Relaxed crystal structures

GeV3O9 (C2/c), relaxed in r2SCANh:
{"group": "C2/c", "cell": {"a": 13.844, "b": 6.835, "c": 9.874, "beta": 126.38}, "sites": [["Ge", "4c", 0.25, 0.25, 0], ["V", "4e", 0, 0.4796, 0.25], ["V", "8f", 0.1269, 0.0984, 0.1843], ["O", "4a", 0, 0, 0], ["O", "8f", 0.068, 0.332, 0.1902], ["O", "8f", 0.1053, 0.3788, 0.9113], ["O", "8f", 0.1659, 0.0387, 0.8511], ["O", "8f", 0.2363, 0.1344, 0.1595]]}

GeV3O9 (P4/ncc), relaxed in r2SCANh:
{"group": "P4/ncc", "origin": 2, "cell": {"a": 8.882, "c": 9.196}, "sites": [["Ge", "4b", 0.75, 0.25, 0], ["V", "8f", 0.9385, 0.0615, 0.25], ["V", "4c", 0.25, 0.25, 0.3596], ["O", "4c", 0.25, 0.25, 0.5303], ["O", "16g", 0.8968, 0.1855, 0.1075], ["O", "16g", 0.1151, 0.0835, 0.3035]]}
